Relaxed structures: Im-3m Nb(110) on P-4m2 AlGaAs2(100) [zincblende (110)]

6 cells of Nb(110) on 2 of AlGaAs2(100), with [1-1-1] along [001]; the film is strained by −0.6% and −1.0% in the plane and +1.4% along its normal. The learned potential PET-MAD placed the film on the substrate, for up to three pairs of terminations. DFT then relaxed up to 6 Å on each side of the interface, with the rest of the substrate held and the rest of the film rigid, and the same atoms of each slab alone.

The interface (Al12As24Ga12Nb30), relaxed in r2SCAN+rVV10:
78
Lattice="0 5.6719 0 -7.9918 0 0 0 0 48" pbc="T T F"
As -5.997 4.082 7.119
As -2.001 4.082 7.119
Ga -3.999 5.254 7.811
Ga -0.003 5.254 7.811
Al -5.994 2.846 9.251
Al -1.998 2.846 9.251
As -3.998 1.431 9.369
As -0.002 1.431 9.369
As -5.991 4.216 11.323
As -1.995 4.216 11.323
Ga -7.988 5.653 11.367
Ga -3.992 5.653 11.367
As -3.996 1.421 13.345
As 0 1.421 13.345
Al -5.994 2.836 13.345
Al -1.998 2.836 13.345
Ga -3.996 0 15.343
Ga 0 0 15.343
As -5.994 4.251 15.343
As -1.998 4.251 15.343
As -3.996 1.421 17.341
As 0 1.421 17.341
Al -5.994 2.836 17.341
Al -1.998 2.836 17.341
Ga -3.996 0 19.339
Ga 0 0 19.339
As -5.994 4.251 19.339
As -1.998 4.251 19.339
As -3.996 1.421 21.337
As 0 1.421 21.337
Al -5.994 2.836 21.337
Al -1.998 2.836 21.337
Ga -3.996 0 23.335
Ga 0 0 23.335
As -5.994 4.251 23.335
As -1.998 4.251 23.335
As -3.99 1.479 25.299
Al -6.047 2.811 25.317
Al -1.962 2.842 25.336
As -0.029 1.371 25.366
As -6.016 4.326 27.222
Ga -3.936 5.607 27.155
As -1.989 4.155 27.4
Ga -0.029 0.074 27.491
Al -5.825 3.422 29.439
As -3.694 0.678 29.482
As -7.976 1.592 29.495
Al -2.96 3.1 29.457
Nb -1.78 1.093 31.441
Nb -7.087 0.03 31.524
Nb -4.416 4.832 31.489
Nb -4.483 2.054 31.57
Nb -7.111 2.913 31.656
Nb -1.695 3.953 31.716
Nb -3.113 0.133 33.877
Nb -5.771 1.04 33.911
Nb -0.452 1.975 33.919
Nb -3.102 2.965 33.895
Nb -5.752 3.894 33.921
Nb -0.432 4.823 33.931
Nb -7.102 0.11 36.209
Nb -1.774 1.055 36.209
Nb -4.438 2 36.209
Nb -7.102 2.946 36.209
Nb -1.774 3.891 36.209
Nb -4.438 4.836 36.209
Nb -3.109 0.11 38.58
Nb -5.773 1.056 38.58
Nb -0.445 2.001 38.58
Nb -3.109 2.946 38.58
Nb -5.773 3.892 38.58
Nb -0.445 4.837 38.58
Nb -7.106 0.106 40.829
Nb -1.779 1.052 40.829
Nb -4.443 1.997 40.829
Nb -7.106 2.942 40.829
Nb -1.779 3.887 40.829
Nb -4.443 4.833 40.829

The strained slab of Im-3m Nb(110) alone (Nb30), relaxed in r2SCAN+rVV10:
30
Lattice="0 5.6719 0 -7.9918 0 0 0 0 22.4" pbc="T T F"
Nb -7.115 0.091 6.612
Nb -1.787 1.036 6.612
Nb -4.451 1.982 6.612
Nb -7.115 2.927 6.612
Nb -1.787 3.872 6.612
Nb -4.451 4.818 6.612
Nb -3.118 0.091 8.862
Nb -5.782 1.036 8.862
Nb -0.454 1.981 8.862
Nb -3.118 2.927 8.862
Nb -5.782 3.872 8.862
Nb -0.454 4.817 8.862
Nb -7.113 0.092 11.197
Nb -1.785 1.037 11.197
Nb -4.449 1.982 11.197
Nb -7.113 2.928 11.197
Nb -1.785 3.873 11.197
Nb -4.449 4.818 11.197
Nb -3.12 0.092 13.569
Nb -5.784 1.038 13.569
Nb -0.457 1.983 13.569
Nb -3.12 2.928 13.569
Nb -5.784 3.874 13.569
Nb -0.457 4.819 13.569
Nb -7.118 0.088 15.818
Nb -1.79 1.034 15.818
Nb -4.454 1.979 15.818
Nb -7.118 2.924 15.818
Nb -1.79 3.869 15.818
Nb -4.454 4.815 15.818

The interface (Al12As24Ga12Nb30), relaxed in r2SCAN+rVV10:
78
Lattice="0 5.6719 0 -7.9918 0 0 0 0 48" pbc="T T F"
As -4.005 1.241 7.081
As -0.009 1.241 7.081
Al -6.002 2.427 7.738
Al -2.006 2.427 7.738
Ga -3.996 0.022 9.228
Ga 0 0.022 9.228
As -5.995 4.26 9.32
As -1.999 4.26 9.32
As -3.999 1.405 11.294
As -0.003 1.405 11.294
Al -5.996 2.828 11.32
Al -2 2.828 11.32
Ga -3.996 0 13.305
Ga 0 0 13.305
As -5.994 4.251 13.305
As -1.998 4.251 13.305
As -3.996 1.421 15.303
As 0 1.421 15.303
Al -5.994 2.836 15.303
Al -1.998 2.836 15.303
Ga -3.996 0 17.301
Ga 0 0 17.301
As -5.994 4.251 17.301
As -1.998 4.251 17.301
As -3.996 1.421 19.299
As 0 1.421 19.299
Al -5.994 2.836 19.299
Al -1.998 2.836 19.299
Ga -3.996 0 21.297
Ga 0 0 21.297
As -5.994 4.251 21.297
As -1.998 4.251 21.297
As -3.996 1.421 23.295
As 0 1.421 23.295
Al -5.994 2.836 23.295
Al -1.998 2.836 23.295
Ga -0.007 5.617 25.244
As -2.021 4.273 25.258
Ga -4.002 5.669 25.27
As -5.985 4.224 25.37
As -3.926 1.44 27.236
As -0.055 1.416 27.158
Al -1.953 2.919 27.267
Al -6.007 2.718 27.356
Ga -3.552 0.437 29.407
Ga -0.482 0.742 29.435
As -1.53 4.143 29.43
As -6.13 3.076 29.761
Nb -7.499 4.798 31.517
Nb -2.2 0.044 31.603
Nb -4.899 1.157 31.629
Nb -7.569 1.945 31.61
Nb -2.198 2.812 31.574
Nb -4.772 4.02 31.64
Nb -3.519 1.987 33.946
Nb -0.846 3.88 33.915
Nb -6.183 0.115 33.951
Nb -0.86 1.043 33.952
Nb -6.19 2.966 33.969
Nb -3.505 4.821 33.963
Nb -2.176 0.11 36.241
Nb -4.84 1.055 36.241
Nb -7.504 2 36.241
Nb -2.176 2.946 36.241
Nb -4.84 3.891 36.241
Nb -7.504 4.836 36.241
Nb -6.175 0.111 38.612
Nb -0.847 1.056 38.612
Nb -3.511 2.001 38.612
Nb -6.175 2.947 38.612
Nb -0.847 3.892 38.612
Nb -3.511 4.837 38.612
Nb -2.181 0.106 40.861
Nb -4.845 1.052 40.861
Nb -7.509 1.997 40.861
Nb -2.181 2.942 40.861
Nb -4.845 3.888 40.861
Nb -7.509 4.833 40.861
